Relaxed crystal structures

DyCuBi2 (P4/nmm), relaxed in r2SCAN:
{"group": "P4/nmm", "origin": 2, "cell": {"a": 4.495, "c": 9.682}, "sites": [["Dy", "2c", 0.25, 0.25, 0.2383], ["Cu", "2a", 0.75, 0.25, 0], ["Bi", "2b", 0.75, 0.25, 0.5], ["Bi", "2c", 0.25, 0.25, 0.8369]]}
